Relaxed crystal structures

Ba2NiCu (P63/mmc), relaxed in r2SCAN:
{"group": "P6_3/mmc", "cell": {"a": 4.345, "c": 16.79}, "sites": [["Ba", "4f", "1/3", "2/3", 0.1285], ["Cu", "2b", 0, 0, 0.25], ["Ni", "2d", "1/3", "2/3", 0.75]]}

Sr2NiCu (P63/mmc), relaxed in r2SCAN:
{"group": "P6_3/mmc", "cell": {"a": 4.192, "c": 15.724}, "sites": [["Sr", "4f", "1/3", "2/3", 0.124], ["Cu", "2b", 0, 0, 0.25], ["Ni", "2d", "1/3", "2/3", 0.75]]}

Ba4NiPtAu2 (Pmm2), relaxed in r2SCAN:
{"group": "Pmm2", "cell": {"a": 4.492, "b": 4.696, "c": 12.021}, "sites": [["Ba", "1a", 0, 0, 0.14], ["Ba", "1b", 0, 0.5, 0.871], ["Ba", "1c", 0.5, 0, 0.6539], ["Ba", "1d", 0.5, 0.5, 0.3746], ["Ni", "1a", 0, 0, 0.4682], ["Au", "1b", 0, 0.5, 0.5731], ["Pt", "1c", 0.5, 0, 0.9316], ["Au", "1d", 0.5, 0.5, 0.0857]]}

BaSrNiCu (P63mc), relaxed in r2SCAN:
{"group": "P6_3mc", "cell": {"a": 4.267, "c": 16.253}, "sites": [["Ba", "2b", "1/3", "2/3", 0.1217], ["Sr", "2b", "1/3", "2/3", 0.3688], ["Cu", "2a", 0, 0, 0.2507], ["Ni", "2b", "1/3", "2/3", 0.7481]]}

Sr4NiPdCu2 (P-6m2), relaxed in r2SCAN:
{"group": "P-6m2", "cell": {"a": 4.293, "c": 15.628}, "sites": [["Sr", "2h", "1/3", "2/3", 0.1236], ["Sr", "2i", "2/3", "1/3", 0.3718], ["Cu", "1a", 0, 0, 0], ["Ni", "1e", "2/3", "1/3", 0], ["Cu", "1b", 0, 0, 0.5], ["Pd", "1d", "1/3", "2/3", 0.5]]}

Sr4NiPdAg2 (P-6m2), relaxed in r2SCAN:
{"group": "P-6m2", "cell": {"a": 4.524, "c": 15.394}, "sites": [["Sr", "2h", "1/3", "2/3", 0.1256], ["Sr", "2i", "2/3", "1/3", 0.372], ["Ag", "1a", 0, 0, 0], ["Ni", "1e", "2/3", "1/3", 0], ["Ag", "1b", 0, 0, 0.5], ["Pd", "1d", "1/3", "2/3", 0.5]]}

SrAg (Cmcm), no spin, relaxed in r2SCAN:
{"group": "Cmcm", "cell": {"a": 4.459, "b": 11.905, "c": 4.769}, "sites": [["Sr", "4c", 0, 0.1399, 0.25], ["Ag", "4c", 0, 0.4317, 0.25]]}

Sr4NiPtCu2 (P-6m2), relaxed in r2SCAN:
{"group": "P-6m2", "cell": {"a": 4.293, "c": 15.618}, "sites": [["Sr", "2h", "1/3", "2/3", 0.1236], ["Sr", "2i", "2/3", "1/3", 0.3737], ["Cu", "1a", 0, 0, 0], ["Ni", "1e", "2/3", "1/3", 0], ["Cu", "1b", 0, 0, 0.5], ["Pt", "1d", "1/3", "2/3", 0.5]]}

Sr4NiPdCu2 (Pmm2), relaxed in r2SCAN:
{"group": "Pmm2", "cell": {"a": 4.376, "b": 4.356, "c": 11.473}, "sites": [["Sr", "1a", 0, 0, 0.138], ["Sr", "1b", 0, 0.5, 0.8576], ["Sr", "1c", 0.5, 0, 0.6355], ["Sr", "1d", 0.5, 0.5, 0.3601], ["Ni", "1a", 0, 0, 0.454], ["Cu", "1b", 0, 0.5, 0.5467], ["Pd", "1c", 0.5, 0, 0.9372], ["Cu", "1d", 0.5, 0.5, 0.0587]]}

Sr4NiPdCu2 (Pmma), relaxed in r2SCAN:
{"group": "Pmma", "cell": {"a": 15.674, "b": 4.272, "c": 7.44}, "sites": [["Sr", "4i", 0.1252, 0, 0.3368], ["Sr", "4j", 0.1236, 0.5, 0.832], ["Cu", "2e", 0.25, 0, 0.9847], ["Cu", "2f", 0.25, 0.5, 0.5149], ["Ni", "2e", 0.25, 0, 0.6645], ["Pd", "2f", 0.25, 0.5, 0.1699]]}

Sr4NiPdCu2 (Pm), relaxed in r2SCAN:
{"group": "Pm", "cell": {"a": 7.441, "b": 4.274, "c": 8.214, "beta": 107.57}, "sites": [["Sr", "1a", 0.42, 0, 0.25], ["Sr", "1a", 0.2546, 0, 0.7508], ["Sr", "1b", 0.9174, 0.5, 0.2533], ["Sr", "1b", 0.7485, 0.5, 0.7477], ["Cu", "1a", 0.9855, 0, 0.0007], ["Cu", "1b", 0.5161, 0.5, 0.0012], ["Ni", "1a", 0.6652, 0, 0.0001], ["Pd", "1b", 0.1704, 0.5, -0.0006]]}
